Relaxed structures from a DFT study of these cases:
- a Si dangling bond (backed by three O) with added H near the interface of SiO2 on Si(001) (model 4)
- a Si dangling bond (backed by three O) near the interface of SiO2 on Si(001) (model 4)

They can include metastable forms and reference structures, such as a clean host or a free molecule. Learned potentials proposed many of the starting structures, and made any amorphous part.

A periodic cell (H7O109Si165, charge -1), relaxed in r2SCAN:
281
Lattice="11.5491 0 0 0 11.5491 0 0.6552 -0.0234 34.7783" pbc="T T T"
O 7.785 7.369 0.23
Si 10.543 0.032 0.266
Si 6.154 11.235 0.317
O 9.992 1.534 0.536
Si 6.228 7.739 0.527
Si 1.337 3.958 0.784
Si 1.357 11.536 0.788
O 6.227 1.217 0.882
Si 10.483 4.232 0.909
Si 10.671 7.753 1.041
O 5.581 6.354 1.076
Si 1.528 7.69 1.118
O 9.76 10.828 1.476
O 5.92 3.782 1.674
Si 1.888 1.956 2.012
Si 9.847 2.295 2.013
Si 5.997 9.572 1.999
Si 5.984 2.206 2.16
Si 1.95 9.7 2.206
Si 5.867 5.311 2.286
Si 1.984 5.703 2.264
Si 9.965 5.949 2.338
Si 9.901 9.467 2.378
Si 3.924 1.891 3.334
Si 7.941 1.953 3.434
Si 4.022 9.602 3.363
Si 0.103 1.926 3.532
Si 7.894 5.737 3.474
Si 7.841 9.524 3.499
Si 3.941 5.638 3.579
Si 0.208 5.75 3.778
Si 0.206 9.625 3.768
Si 3.991 7.672 4.798
Si 4.01 11.527 4.758
Si 7.899 11.529 4.782
Si 3.94 3.712 4.886
Si 7.918 3.824 4.87
Si 7.818 7.632 4.883
Si 0.16 0.051 4.975
Si 0.148 3.774 4.993
Si 0.206 7.684 5.066
Si 5.945 -0.003 6.142
Si 5.931 3.791 6.178
Si 5.889 7.659 6.212
Si 2.138 11.541 6.243
Si 2.085 3.762 6.314
Si 9.769 3.806 6.31
Si 2.162 7.679 6.315
Si 9.746 7.662 6.272
Si 9.752 11.532 6.261
Si 5.921 9.612 7.541
Si 5.945 1.889 7.569
Si 9.755 1.882 7.65
Si 2.119 5.722 7.63
Si 5.907 5.719 7.557
Si 9.771 5.744 7.631
Si 2.122 9.621 7.636
Si 9.76 9.592 7.61
Si 2.112 1.866 7.671
Si 7.826 5.737 8.942
Si 7.825 9.586 8.942
Si 4.052 1.9 8.989
Si 7.831 1.893 8.987
Si 11.701 1.871 8.987
Si 4.035 5.716 8.984
Si 11.716 5.734 8.962
Si 4.048 9.613 8.989
Si 11.703 9.582 8.96
Si 7.841 3.838 10.328
Si 11.706 3.815 10.333
Si 11.714 7.647 10.325
Si 4.038 7.65 10.328
Si 7.835 7.654 10.308
Si 7.829 11.495 10.31
Si 11.68 11.498 10.335
Si 4.043 3.816 10.37
Si 4.042 11.538 10.352
Si 2.086 3.808 11.693
Si 5.965 3.837 11.741
Si 9.766 3.846 11.688
Si 2.1 7.623 11.678
Si 5.949 7.638 11.717
Si 9.768 7.648 11.666
Si 2.077 11.498 11.657
Si 5.959 11.528 11.722
Si 9.735 11.514 11.677
Si 2.052 1.865 13.014
Si 9.7 1.913 13.02
Si 2.102 9.562 12.996
Si 5.921 9.58 13.037
Si 9.765 9.574 13.009
Si 6.017 1.911 13.082
Si 2.098 5.714 13.089
Si 5.974 5.739 13.143
Si 9.774 5.755 13.09
Si 4.03 1.802 14.288
Si 11.619 1.891 14.324
Si 11.722 9.59 14.317
Si 11.704 5.763 14.45
Si 3.994 9.501 14.389
Si 7.846 9.611 14.366
Si 4.024 5.686 14.476
Si 7.898 5.772 14.549
Si 7.896 1.999 14.564
Si 3.976 3.653 15.69
Si 11.604 3.778 15.727
Si 4.055 11.447 15.671
Si 7.928 11.507 15.74
Si 11.701 11.513 15.654
Si 3.982 7.621 15.829
Si 11.706 7.745 15.765
Si 7.83 7.771 15.812
Si 8.004 3.936 16.084
Si 2.104 0.277 16.891
Si 2.011 3.356 16.865
Si 5.988 0.037 17.019
Si 9.779 8.139 17.07
Si 9.851 11.255 17.07
O 6.784 3.994 17.213
Si 5.913 7.597 17.176
Si 2.036 7.701 17.172
O 2.041 1.82 17.439
Si 5.431 3.107 17.434
Si 9.96 3.956 17.425
O 5.942 1.574 17.533
O 9.843 9.696 17.6
H 5.955 6.252 17.803
O 1.956 4.319 18.164
O 2.136 10.878 18.198
O 6.083 10.632 18.347
O 9.938 0.705 18.36
O 9.756 7.203 18.402
Si 1.847 5.871 18.595
O 4.624 3.307 18.826
Si 2.434 9.407 18.801
Si 5.595 9.168 18.88
Si 9.841 2.205 19.002
Si 10.348 5.794 18.969
O 4.004 9.256 19.165
O 0.383 5.999 19.291
O 3.127 6.104 19.537
O 8.417 2.317 19.77
O 11.022 2.465 20.096
O 1.641 9.426 20.212
O 6.323 8.794 20.281
H 10.127 9.676 20.349
Si 4.563 2.806 20.376
O 9.613 5.549 20.387
O 5.402 6.363 20.73
O 0.911 0.425 20.76
O 3.608 1.571 20.819
O 6.026 2.283 20.76
Si 3.93 5.721 20.877
Si 7.561 2.413 21.14
O 4.085 4.135 21.159
Si 11.678 1.701 21.372
Si 6.291 7.567 21.357
Si 1.379 10.54 21.375
O 7.792 7.051 21.575
Si 9.278 6.443 21.712
Si 10.326 9.275 21.746
O 7.776 3.826 21.895
O 10.338 7.649 21.858
O 3.035 6.348 22.044
O 7.985 1.264 22.2
O 2.733 10.938 22.175
Si 3.627 0.761 22.273
O 10.562 1.024 22.31
O 0.954 2.759 22.287
O 11.757 9.87 22.278
H 4.988 0.369 22.627
O 9.075 9.849 22.603
O 5.6 7.997 22.744
O 9.376 5.482 23.016
Si 9.27 1.343 23.205
Si 8.509 4.145 23.31
O 3.049 1.777 23.405
Si 1.901 2.901 23.625
Si 2.747 5.994 23.589
O 9.405 2.867 23.748
O 2.496 4.401 23.746
O 1.42 6.845 23.98
Si 8.737 10.228 24.142
Si 5.322 7.53 24.28
O 9.152 0.243 24.367
O 4.079 6.488 24.38
O 7.171 10.094 24.435
O 7.421 4.359 24.468
O 6.671 6.804 24.804
O 1.097 2.607 25.003
O 9.597 9.22 25.046
O 5.036 8.837 25.172
Si 0.798 6.997 25.465
Si 7.153 5.484 25.592
O 10.994 6.109 25.647
Si 6.165 9.889 25.701
O 5.292 2.283 25.862
O 11.957 8.523 25.892
O 5.369 11.259 26.012
H 5.478 3.19 26.146
O 8.499 5.729 26.432
O 1.957 6.337 26.373
Si 10.469 9.021 26.386
Si 0.976 2.261 26.582
O 6.021 4.907 26.602
O 11.265 1.279 26.809
Si 5.574 1.062 26.87
Si 9.943 6.233 26.891
O 7.04 9.381 26.949
O 2.283 1.459 27.07
O 10.403 10.392 27.198
O 9.881 7.806 27.29
O 7.077 1.06 27.462
O 0.795 3.591 27.494
O 5.81 7.303 27.637
Si 10.661 0.258 27.909
Si 5.487 5.785 27.895
Si 2.577 6.416 27.859
O 3.893 5.497 27.999
O 2.936 10.597 27.961
O 10.473 5.339 28.13
O 2.893 7.96 28.115
Si 3.034 0.643 28.241
O 4.583 1.088 28.172
Si 6.621 8.701 28.412
O 9.396 1.007 28.552
Si 11.862 4.658 28.617
Si 3.544 9.296 28.726
Si 7.871 1.454 28.8
O 1.445 5.798 28.844
O 5.129 9.347 28.807
O 7.675 3.051 29.035
H 7.499 7.662 29.044
O 11.677 11.448 29.114
O 6.206 5.218 29.237
O 7.466 9.849 29.431
O 2.38 0.992 29.708
Si 6.754 3.93 30.027
O 11.624 3.967 30.05
O 7.339 0.795 30.172
O 2.996 9.344 30.228
Si 0.976 0.453 30.36
O 5.455 3.136 30.632
H 7.041 7.345 30.61
Si 7.411 10.8 30.687
O 11.65 1.59 31.102
O 7.657 4.401 31.299
Si 11.661 3.164 31.437
O 6.899 7.673 31.511
O 1.271 10.849 31.464
Si 2.44 9.747 31.644
O 6.116 10.602 31.657
O 8.747 10.739 31.651
Si 5.046 2.703 32.141
O 4.585 1.171 32.231
O 4.326 7.231 32.23
O 1.434 3.382 32.326
O 10.432 3.64 32.372
O 1.906 8.38 32.352
Si 5.896 7.135 32.628
O 3.644 10.316 32.558
Si 4.989 11.198 32.62
O 3.916 3.691 32.741
Si 7.184 4.337 32.855
O 2.225 5.777 32.876
Si 2.889 7.247 32.969
O 6.345 2.969 33.083
O 6.227 5.617 33.099
O 9.552 8.773 33.14
Si 9.242 10.365 33.125
Si 2.476 4.206 33.226
O 10.12 6.161 33.257
Si 10.006 4.563 33.634
O 10.642 11.077 33.598
O 8.423 4.296 33.881
O 6.134 8.098 33.924
Si 9.798 7.514 34.11
O 8.123 10.81 34.23
O 5.489 11.163 34.163
H 2.8 11.508 34.322
O 3.086 7.616 34.531

A periodic cell (H7O109Si165, charge +1), relaxed in r2SCAN:
281
Lattice="11.5491 0 0 0 11.5491 0 0.6552 -0.0234 34.7783" pbc="T T T"
Si 10.504 0.012 0.224
O 7.755 7.355 0.244
Si 6.18 11.212 0.367
O 9.929 1.499 0.518
Si 6.204 7.733 0.553
Si 1.322 0.003 0.774
Si 1.329 3.952 0.798
O 6.241 1.206 0.882
Si 10.487 4.202 0.934
O 5.549 6.352 1.09
Si 1.489 7.692 1.062
Si 10.646 7.709 1.067
O 9.7 10.744 1.37
O 5.908 3.776 1.655
Si 1.874 1.95 2.02
Si 9.824 2.261 2.007
Si 6.006 9.557 2.031
Si 5.979 2.203 2.164
Si 1.994 5.725 2.233
Si 1.947 9.696 2.157
Si 5.85 5.298 2.297
Si 9.947 5.912 2.357
Si 9.882 9.451 2.366
Si 3.917 1.884 3.332
Si 7.928 1.948 3.442
Si 4.005 9.602 3.356
Si 0.086 1.921 3.53
Si 7.875 5.724 3.486
Si 7.848 9.511 3.522
Si 3.929 5.632 3.584
Si 0.204 9.634 3.732
Si 0.219 5.752 3.764
Si 3.983 7.67 4.794
Si 3.999 11.523 4.757
Si 7.891 11.525 4.79
Si 3.926 3.705 4.887
Si 7.909 3.815 4.882
Si 7.815 7.618 4.897
Si 0.157 0.045 4.967
Si 0.144 3.776 4.986
Si 0.2 7.694 5.045
Si 5.935 11.54 6.144
Si 5.917 3.786 6.181
Si 5.88 7.656 6.214
Si 2.13 11.537 6.243
Si 2.075 3.755 6.317
Si 9.767 3.808 6.309
Si 2.151 7.681 6.307
Si 9.749 7.659 6.27
Si 9.751 11.527 6.259
Si 5.915 9.609 7.543
Si 5.936 1.884 7.572
Si 9.755 1.881 7.646
Si 2.11 5.722 7.624
Si 5.899 5.716 7.559
Si 9.771 5.743 7.633
Si 2.116 9.618 7.635
Si 9.758 9.589 7.609
Si 2.105 1.861 7.674
Si 7.822 5.738 8.94
Si 7.823 9.585 8.941
Si 4.044 1.898 8.992
Si 7.829 1.892 8.983
Si 11.696 1.868 8.989
Si 4.025 5.716 8.984
Si 11.713 5.734 8.964
Si 4.041 9.611 8.989
Si 11.699 9.582 8.961
Si 7.84 3.838 10.325
Si 11.703 3.815 10.334
Si 11.711 7.647 10.327
Si 4.033 7.651 10.33
Si 7.833 7.654 10.309
Si 7.828 11.496 10.308
Si 11.676 11.496 10.338
Si 4.036 3.816 10.371
Si 4.037 11.535 10.356
Si 2.08 3.808 11.695
Si 5.963 3.839 11.737
Si 9.764 3.846 11.689
Si 2.096 7.626 11.68
Si 5.945 7.64 11.716
Si 9.766 7.651 11.668
Si 2.072 11.497 11.66
Si 5.958 11.528 11.72
Si 9.733 11.513 11.68
Si 2.049 1.865 13.017
Si 9.702 1.912 13.022
Si 2.095 9.563 13.001
Si 5.922 9.581 13.038
Si 9.763 9.576 13.015
Si 6.018 1.913 13.078
Si 2.095 5.717 13.089
Si 5.973 5.741 13.14
Si 9.773 5.757 13.09
Si 4.031 1.806 14.283
Si 11.619 1.886 14.332
Si 11.716 9.595 14.33
Si 3.992 9.507 14.385
Si 7.845 9.614 14.373
Si 4.023 5.687 14.473
Si 7.897 5.779 14.546
Si 11.703 5.769 14.452
Si 7.896 1.999 14.562
Si 3.978 3.655 15.689
Si 11.618 3.782 15.724
Si 4.052 11.453 15.665
Si 7.924 11.511 15.748
Si 11.698 11.515 15.676
Si 3.982 7.625 15.819
Si 11.697 7.748 15.777
Si 7.835 7.772 15.82
Si 8.002 3.942 16.072
Si 2.111 0.283 16.899
Si 2.019 3.357 16.869
Si 5.979 0.046 17.017
Si 9.775 8.142 17.093
Si 9.841 11.257 17.085
O 6.794 3.995 17.216
Si 5.909 7.597 17.168
Si 2.04 7.707 17.168
Si 5.438 3.114 17.427
Si 9.965 3.969 17.408
O 2.047 1.825 17.458
O 5.928 1.578 17.556
O 9.835 9.7 17.631
H 5.943 6.262 17.818
O 1.978 4.322 18.174
O 2.171 10.89 18.217
O 9.912 0.71 18.387
O 9.756 7.207 18.438
O 6.06 10.642 18.352
Si 1.857 5.876 18.588
O 4.656 3.334 18.843
Si 2.446 9.407 18.797
Si 5.589 9.171 18.862
Si 9.835 2.228 18.981
Si 10.363 5.789 18.967
O 4.005 9.235 19.208
O 0.397 6 19.3
O 3.128 6.107 19.557
O 8.418 2.378 19.775
O 11.005 2.488 20.1
O 1.635 9.439 20.213
O 6.342 8.802 20.268
H 10.17 9.594 20.291
Si 4.577 2.808 20.372
O 9.657 5.535 20.416
O 5.445 6.351 20.725
O 0.908 0.451 20.768
O 3.604 1.585 20.825
O 6.023 2.256 20.797
Si 3.97 5.713 20.854
Si 7.562 2.427 21.133
O 4.11 4.133 21.181
Si 6.331 7.568 21.314
Si 11.707 1.754 21.353
Si 1.381 10.559 21.357
O 7.831 7.065 21.569
Si 9.305 6.436 21.715
Si 10.358 9.251 21.7
O 7.726 3.833 21.937
O 10.367 7.638 21.926
O 3.128 6.361 22.064
O 8.04 1.284 22.189
O 1.021 2.831 22.227
O 2.724 10.95 22.187
Si 3.627 0.766 22.261
O 11.751 9.894 22.272
O 10.642 1.134 22.395
O 9.087 9.865 22.528
H 4.984 0.367 22.631
O 5.674 7.989 22.739
O 9.348 5.495 23.055
Si 9.298 1.398 23.211
Si 8.46 4.171 23.332
O 3.056 1.775 23.42
Si 1.929 2.923 23.582
Si 2.867 5.981 23.589
O 9.33 2.898 23.837
O 2.552 4.411 23.793
O 1.574 6.878 24.035
Si 8.736 10.27 24.035
O 9.174 0.252 24.348
Si 5.387 7.557 24.259
O 4.199 6.459 24.409
O 7.174 10.128 24.362
O 7.374 4.442 24.51
O 1.054 2.641 24.938
O 6.754 6.949 24.922
O 9.582 9.24 24.983
O 5.041 8.869 25.151
Si 0.95 7.074 25.484
Si 7.205 5.576 25.622
Si 6.125 10 25.581
O 11.121 6.206 25.674
O 5.206 2.413 25.92
O 12.012 8.6 25.854
O 5.334 11.367 25.881
H 5.438 3.295 26.231
Si 10.556 9.166 26.225
O 8.614 5.739 26.428
Si 0.949 2.315 26.509
O 2.062 6.522 26.502
O 6.114 5.138 26.743
Si 5.513 1.123 26.826
O 11.29 1.273 26.792
Si 10.066 6.159 26.867
O 6.997 9.535 26.895
O 2.301 1.624 27.039
O 9.929 7.869 27.243
O 10.395 10.403 27.184
O 7.025 1.091 27.398
O 0.681 3.646 27.405
Si 10.672 0.288 27.903
H 9.315 8.147 27.941
O 2.694 10.709 27.912
Si 2.596 6.597 28.021
O 4.54 1.023 28.14
Si 5.726 5.925 28.124
O 4.137 6.16 28.126
Si 2.952 0.743 28.217
O 10.612 5.497 28.208
O 6.587 7.301 28.2
O 4.848 9.234 28.249
Si 6.414 8.915 28.28
O 9.348 0.953 28.495
O 2.426 8.133 28.467
Si 11.944 4.625 28.656
Si 3.326 9.449 28.697
Si 7.818 1.353 28.771
O 1.649 5.623 28.893
O 11.642 11.441 29.117
O 7.667 2.914 29.163
O 6.165 5.045 29.372
O 7.26 9.506 29.525
O 2.299 1.101 29.673
O 7.239 0.505 30.007
O 11.629 3.899 30.037
Si 6.728 3.765 30.164
O 3.387 9.745 30.259
Si 0.95 0.464 30.366
O 5.446 2.944 30.714
Si 7.309 10.615 30.739
O 11.583 1.55 31.117
H 7.403 6.692 31.095
O 7.62 4.29 31.41
O 6.838 7.393 31.431
O 1.316 10.813 31.388
Si 11.638 3.128 31.469
Si 2.525 9.758 31.614
O 8.683 10.568 31.598
O 6.025 10.473 31.7
O 1.988 8.277 32.002
Si 4.999 2.583 32.242
O 4.344 7.128 32.22
O 4.533 1.052 32.298
O 1.428 3.307 32.322
O 10.41 3.645 32.362
Si 5.886 7.005 32.686
O 3.592 10.21 32.727
Si 4.942 11.094 32.736
O 3.888 3.614 32.767
O 2.207 5.709 32.773
Si 2.857 7.184 32.854
Si 7.157 4.212 32.987
O 9.541 8.723 33.144
Si 9.221 10.308 33.12
O 6.307 2.846 33.171
Si 2.444 4.16 33.245
O 6.213 5.503 33.2
O 10.03 6.115 33.264
O 10.606 11.077 33.523
Si 9.997 4.521 33.682
O 6.128 8.044 33.908
O 8.427 4.172 33.955
Si 9.777 7.473 34.148
O 8.084 10.802 34.166
O 5.489 11.095 34.24
H 2.738 0.06 34.294
O 2.911 7.662 34.384

A periodic cell (H7O109Si165, charge +1), relaxed in r2SCAN:
281
Lattice="11.5491 0 0 0 11.5491 0 0.6552 -0.0234 34.7783" pbc="T T T"
Si 10.489 0.041 0.203
O 7.782 7.382 0.253
Si 6.164 11.247 0.371
O 9.915 1.528 0.496
Si 6.244 7.784 0.568
Si 1.309 0.039 0.754
Si 1.325 3.98 0.792
O 6.215 1.249 0.856
Si 10.483 4.233 0.917
Si 10.666 7.746 1.037
O 5.551 6.41 1.071
Si 1.509 7.718 1.054
O 9.685 10.771 1.348
O 5.902 3.821 1.624
Si 1.867 1.978 2.01
Si 9.818 2.29 1.988
Si 6.018 9.603 2.04
Si 5.968 2.247 2.145
Si 1.955 9.731 2.133
Si 1.993 5.75 2.227
Si 5.848 5.341 2.279
Si 9.951 5.951 2.333
Si 9.891 9.481 2.345
Si 3.913 1.919 3.318
Si 4.005 9.634 3.347
Si 7.922 1.981 3.42
Si 0.079 1.951 3.516
Si 7.878 5.759 3.466
Si 7.866 9.54 3.519
Si 3.931 5.664 3.571
Si 0.212 9.666 3.712
Si 0.215 5.784 3.751
Si 4.004 0.009 4.745
Si 7.896 0.011 4.776
Si 3.986 7.702 4.784
Si 3.928 3.737 4.875
Si 7.91 3.848 4.862
Si 7.82 7.645 4.888
Si 0.16 0.074 4.952
Si 0.142 3.807 4.972
Si 0.203 7.727 5.03
Si 5.94 0.021 6.131
Si 2.134 0.019 6.229
Si 9.756 0.009 6.246
Si 5.922 3.816 6.166
Si 5.883 7.686 6.202
Si 2.075 3.787 6.302
Si 9.767 3.838 6.295
Si 2.153 7.711 6.295
Si 9.755 7.689 6.259
Si 5.904 5.745 7.546
Si 5.921 9.638 7.531
Si 5.943 1.914 7.558
Si 9.761 1.911 7.633
Si 2.114 5.751 7.611
Si 9.776 5.772 7.62
Si 2.121 9.649 7.622
Si 9.762 9.619 7.597
Si 2.11 1.892 7.659
Si 7.828 5.766 8.927
Si 7.828 9.613 8.93
Si 11.704 9.61 8.948
Si 4.051 1.926 8.977
Si 7.836 1.919 8.97
Si 11.703 1.898 8.977
Si 4.031 5.744 8.97
Si 0.169 5.761 8.952
Si 4.047 9.639 8.977
Si 4.045 0.014 10.342
Si 11.711 3.843 10.323
Si 7.847 3.865 10.312
Si 4.041 7.677 10.316
Si 7.84 7.681 10.296
Si 11.718 7.675 10.314
Si 7.835 11.523 10.297
Si 11.684 11.524 10.325
Si 4.045 3.843 10.357
Si 2.081 11.524 11.647
Si 5.966 0.005 11.709
Si 2.09 3.835 11.682
Si 5.971 3.865 11.725
Si 9.771 3.872 11.677
Si 2.105 7.651 11.666
Si 5.954 7.666 11.704
Si 9.773 7.675 11.655
Si 9.741 11.539 11.669
Si 2.059 1.892 13.003
Si 9.709 1.939 13.011
Si 2.108 9.587 12.985
Si 5.931 9.606 13.027
Si 9.773 9.6 13.002
Si 6.027 1.939 13.068
Si 2.107 5.742 13.078
Si 5.982 5.766 13.129
Si 9.781 5.783 13.078
Si 4.04 1.832 14.272
Si 11.629 1.915 14.316
Si 11.731 9.613 14.311
Si 11.713 5.791 14.437
Si 4.003 9.529 14.376
Si 7.856 9.637 14.36
Si 4.035 5.714 14.464
Si 7.906 5.801 14.537
Si 7.905 2.023 14.553
Si 11.714 11.537 15.647
Si 3.989 3.681 15.677
Si 11.623 3.807 15.714
Si 4.066 11.477 15.652
Si 7.939 11.532 15.736
Si 3.996 7.649 15.816
Si 7.842 7.796 15.809
Si 11.715 7.767 15.761
Si 8.015 3.964 16.068
Si 2.12 0.305 16.88
Si 2.028 3.383 16.856
Si 5.994 0.066 17.005
Si 9.791 8.161 17.072
Si 9.867 11.276 17.063
O 6.8 4.024 17.203
Si 5.923 7.626 17.17
Si 2.052 7.722 17.162
O 2.054 1.847 17.433
Si 5.448 3.136 17.416
Si 9.976 3.988 17.406
O 5.952 1.603 17.522
O 9.855 9.72 17.602
H 5.958 6.284 17.807
O 1.987 4.344 18.16
O 2.169 10.909 18.191
O 6.069 10.667 18.341
O 9.964 0.727 18.357
O 9.77 7.228 18.411
Si 1.87 5.895 18.592
O 4.658 3.338 18.824
Si 2.446 9.43 18.782
Si 5.595 9.201 18.869
Si 9.863 2.235 18.974
Si 10.37 5.815 18.961
O 4.007 9.266 19.185
O 0.405 6.02 19.289
O 3.138 6.12 19.561
O 8.436 2.346 19.746
O 11.029 2.507 20.089
O 1.625 9.455 20.185
O 6.333 8.845 20.282
H 10.14 9.635 20.308
Si 4.596 2.817 20.36
O 9.651 5.569 20.397
O 5.442 6.401 20.736
O 0.926 0.47 20.758
O 3.617 1.6 20.813
O 6.044 2.251 20.756
Si 3.981 5.731 20.865
Si 7.582 2.414 21.108
O 4.153 4.15 21.165
Si 6.331 7.612 21.335
Si 1.383 10.57 21.343
Si 11.72 1.769 21.351
O 7.83 7.099 21.559
Si 9.303 6.464 21.707
Si 10.346 9.28 21.713
O 7.763 3.832 21.878
O 10.368 7.662 21.907
O 3.131 6.351 22.076
O 2.746 10.94 22.146
Si 3.637 0.762 22.241
O 8.045 1.28 22.176
O 1.032 2.841 22.23
O 11.755 9.913 22.256
O 10.642 1.137 22.368
H 4.997 0.369 22.605
O 9.084 9.884 22.556
O 5.687 8.037 22.767
O 9.345 5.506 23.029
Si 9.305 1.396 23.202
Si 8.469 4.171 23.289
O 3.052 1.748 23.407
Si 1.946 2.915 23.587
Si 2.882 5.967 23.607
O 9.342 2.906 23.803
O 2.617 4.381 23.793
O 1.565 6.812 24.044
Si 8.792 10.265 24.09
Si 5.422 7.562 24.284
O 9.193 0.271 24.353
O 7.34 4.425 24.428
O 4.219 6.477 24.408
O 7.231 10.129 24.465
O 1.066 2.634 24.936
O 6.797 6.934 24.902
O 9.641 9.234 24.986
O 5.113 8.843 25.24
Si 0.92 6.986 25.498
Si 7.236 5.539 25.574
O 11.151 6.052 25.706
Si 6.182 9.989 25.67
O 5.046 2.39 25.832
O 12.009 8.505 25.861
O 5.372 11.35 25.947
H 5.347 3.285 26.025
Si 10.515 8.991 26.307
O 8.619 5.617 26.395
Si 0.921 2.287 26.5
O 2.097 6.461 26.484
O 6.071 5.097 26.636
Si 5.465 1.176 26.792
O 11.237 1.27 26.759
Si 10.033 6.203 26.877
O 2.25 1.542 27.028
O 7.026 9.562 27.038
O 9.869 7.788 27.197
O 10.48 10.329 27.168
O 6.981 1.347 27.337
O 0.698 3.597 27.427
Si 10.67 0.216 27.837
O 2.72 10.672 27.946
Si 5.691 5.809 28.04
Si 2.578 6.531 28.008
O 4.52 1.053 28.126
Si 2.941 0.718 28.214
O 10.551 5.431 28.205
O 4.11 6.036 28.156
O 6.532 7.191 28.211
Si 6.409 8.796 28.315
O 4.862 9.18 28.304
O 9.299 0.813 28.424
O 2.459 8.069 28.48
Si 11.889 4.611 28.629
Si 7.806 1.275 28.707
Si 3.328 9.396 28.711
O 1.601 5.604 28.894
O 11.636 11.488 29.096
O 6.206 4.884 29.241
O 7.778 2.735 29.409
O 7.113 0.23 29.737
O 2.314 1.086 29.686
O 7.118 9.162 29.791
O 11.611 3.881 30.032
Si 6.739 3.694 30.161
Si 0.939 0.474 30.346
O 3.386 9.692 30.283
O 5.446 2.903 30.729
H 6.975 7.936 30.738
Si 7.245 10.546 30.739
O 11.59 1.544 31.15
H 7.301 6.317 31.111
O 7.524 4.423 31.405
O 6.874 7.157 31.405
O 1.291 10.809 31.369
Si 11.625 3.13 31.454
Si 2.493 9.764 31.607
O 8.625 10.603 31.584
O 5.996 10.474 31.75
O 1.953 8.287 32.026
O 4.343 7.173 32.201
O 4.509 1.054 32.345
Si 4.98 2.578 32.251
O 1.405 3.329 32.332
O 10.391 3.653 32.354
O 3.552 10.21 32.743
O 3.886 3.628 32.769
O 2.226 5.72 32.761
Si 5.815 6.982 32.776
Si 4.896 11.093 32.776
Si 2.832 7.203 32.852
Si 7.138 4.219 32.998
O 9.482 8.747 33.119
Si 9.19 10.343 33.105
O 6.307 2.85 33.162
Si 2.433 4.168 33.242
O 6.17 5.504 33.248
O 10.013 6.144 33.242
O 10.578 11.098 33.505
Si 9.999 4.545 33.661
O 8.419 4.208 33.938
O 6.21 8.079 33.864
Si 9.789 7.506 34.126
O 8.053 10.839 34.148
H 2.714 0.118 34.27
O 5.451 11.08 34.277
O 2.962 7.656 34.383
